Relaxed structures: Fm-3m KH(100) on Fd-3m Si(110)

4 cells of KH(100) on 3 of Si(110), with [011] along [1-10]; the film is strained by +2.4% and −3.4% in the plane and +0.2% along its normal. The learned potential PET-MAD placed the film on the substrate, for up to three pairs of terminations. DFT then relaxed up to 6 Å on each side of the interface, with the rest of the substrate held and the rest of the film rigid, and the same atoms of each slab alone.

The interface (34 H, 28 K and 72 Si atoms), relaxed in r2SCAN+rVV10:
134
Lattice="3.8403 0 0 0 16.293 0 0 0 56" pbc="T T F"
H 0.008 2.223 6.786
H 1.932 4.58 6.785
H 0.008 7.654 6.786
H 1.932 10.011 6.785
H 0.008 13.085 6.786
H 1.932 15.443 6.785
Si 1.927 0.02 8.001
Si 0.008 1.355 8.002
Si 1.927 5.451 8.001
Si 0.008 6.786 8.002
Si 1.927 10.882 8.001
Si 0.008 12.217 8.002
Si 0.006 2.723 9.902
Si 1.927 4.077 9.9
Si 0.006 8.154 9.902
Si 1.927 9.508 9.9
Si 0.006 13.585 9.902
Si 1.927 14.939 9.9
Si 1.922 0.004 11.815
Si 0.004 1.359 11.814
Si 1.922 5.435 11.815
Si 0.004 6.79 11.814
Si 1.922 10.866 11.815
Si 0.004 12.221 11.814
Si 0 2.716 13.729
Si 1.92 4.073 13.729
Si 0 8.146 13.729
Si 1.92 9.504 13.729
Si 0 13.578 13.729
Si 1.92 14.935 13.729
Si 1.92 0 15.649
Si 0 1.358 15.649
Si 1.92 5.431 15.649
Si 0 6.789 15.649
Si 1.92 10.862 15.649
Si 0 12.22 15.649
Si 0 2.716 17.569
Si 1.92 4.073 17.569
Si 0 8.146 17.569
Si 1.92 9.504 17.569
Si 0 13.578 17.569
Si 1.92 14.935 17.569
Si 1.92 0 19.489
Si 0 1.358 19.489
Si 1.92 5.431 19.489
Si 0 6.789 19.489
Si 1.92 10.862 19.489
Si 0 12.22 19.489
Si 0 2.716 21.409
Si 1.92 4.073 21.409
Si 0 8.146 21.409
Si 1.92 9.504 21.409
Si 0 13.578 21.409
Si 1.92 14.935 21.409
Si 1.92 0 23.329
Si 0 1.358 23.329
Si 1.92 5.431 23.329
Si 0 6.789 23.329
Si 1.92 10.862 23.329
Si 0 12.22 23.329
Si 0.001 2.701 25.217
Si 1.897 4.036 25.189
Si 3.727 8.088 25.32
Si 1.828 9.481 25.271
Si 0.08 13.656 25.255
Si 2.027 15.049 25.322
Si 3.796 12.2 27.141
Si 2.191 0.207 27.236
Si 1.585 5.152 27.21
Si 3.548 6.511 27.196
Si 1.863 10.868 27.167
Si 0.31 1.605 27.27
Si 3.719 8.373 28.507
Si 0.008 14.017 28.542
Si 0.919 3.426 28.782
Si 1.806 9.519 29.102
Si 1.944 15.147 29.187
Si 2.833 3.906 30.11
H 3.016 2.708 31.05
K 1.039 1.149 31.797
K 0.958 6.428 31.785
K 0.889 10.144 32.315
H 2.873 8.113 32.37
K 0.949 13.91 32.366
H 2.852 12.042 32.498
H 2.935 15.867 32.524
H 0.95 1.903 34.925
H 0.939 5.841 34.876
K 2.864 3.864 35.008
K 2.852 7.959 35.048
K 2.867 16.079 35.117
H 0.931 9.969 35.153
K 2.853 12.02 35.17
H 0.942 14.055 35.185
K 0.938 1.834 37.899
H 2.858 3.871 37.899
K 0.938 5.907 37.899
H 2.858 7.944 37.899
K 0.938 9.98 37.899
H 2.858 12.017 37.899
K 0.938 14.054 37.899
H 2.858 16.09 37.899
H 0.938 1.834 40.716
K 2.858 3.871 40.716
H 0.938 5.907 40.716
K 2.858 7.944 40.716
H 0.938 9.98 40.716
K 2.858 12.017 40.716
H 0.938 14.054 40.716
K 2.858 16.09 40.716
K 0.938 1.834 43.532
H 2.858 3.871 43.532
K 0.938 5.907 43.532
H 2.858 7.944 43.532
K 0.938 9.98 43.532
H 2.858 12.017 43.532
K 0.938 14.054 43.532
H 2.858 16.09 43.532
H 0.938 1.836 46.343
K 2.868 3.878 46.342
H 0.938 5.91 46.343
K 2.868 7.951 46.342
H 0.938 9.983 46.343
K 2.868 12.024 46.342
H 0.938 14.056 46.343
K 2.868 16.098 46.342
H 2.853 3.869 49.108
H 2.853 7.942 49.108
H 2.853 12.015 49.108
H 2.853 16.088 49.108
K 0.938 1.833 49.158
K 0.938 5.907 49.158
K 0.938 9.98 49.158
K 0.938 14.053 49.158

The strained slab of Fm-3m KH(100) alone (28 H and 28 K atoms), relaxed in r2SCAN+rVV10:
56
Lattice="3.8403 0 0 0 16.293 0 0 0 30.24" pbc="T T F"
K 0.914 1.851 6.681
H 2.834 3.889 6.729
K 0.915 5.925 6.682
H 2.83 7.965 6.73
K 0.916 10 6.681
H 2.826 12.039 6.734
K 0.912 14.073 6.688
H 2.831 16.106 6.731
H 0.913 1.845 9.5
K 2.83 3.885 9.509
H 0.906 5.92 9.499
K 2.835 7.958 9.507
H 0.904 9.992 9.498
K 2.832 12.033 9.505
H 0.915 14.066 9.505
K 2.845 16.105 9.508
K 0.912 1.85 12.3
H 2.832 3.887 12.3
K 0.912 5.923 12.3
H 2.832 7.96 12.3
K 0.912 9.997 12.3
H 2.832 12.033 12.3
K 0.912 14.07 12.3
H 2.832 16.107 12.3
H 0.912 1.85 15.117
K 2.832 3.887 15.117
H 0.912 5.923 15.117
K 2.832 7.96 15.117
H 0.912 9.997 15.117
K 2.832 12.033 15.117
H 0.912 14.07 15.117
K 2.832 16.107 15.117
K 0.912 1.85 17.933
H 2.832 3.887 17.933
K 0.912 5.923 17.933
H 2.832 7.96 17.933
K 0.912 9.997 17.933
H 2.832 12.033 17.933
K 0.912 14.07 17.933
H 2.832 16.107 17.933
H 0.911 1.853 20.744
K 2.842 3.894 20.743
H 0.911 5.926 20.744
K 2.842 7.968 20.743
H 0.911 9.999 20.744
K 2.842 12.041 20.743
H 0.911 14.072 20.744
K 2.842 16.114 20.743
H 2.827 3.885 23.509
H 2.827 7.958 23.509
H 2.827 12.031 23.509
H 2.827 16.105 23.509
K 0.912 1.85 23.559
K 0.912 5.923 23.559
K 0.912 9.996 23.559
K 0.912 14.069 23.559
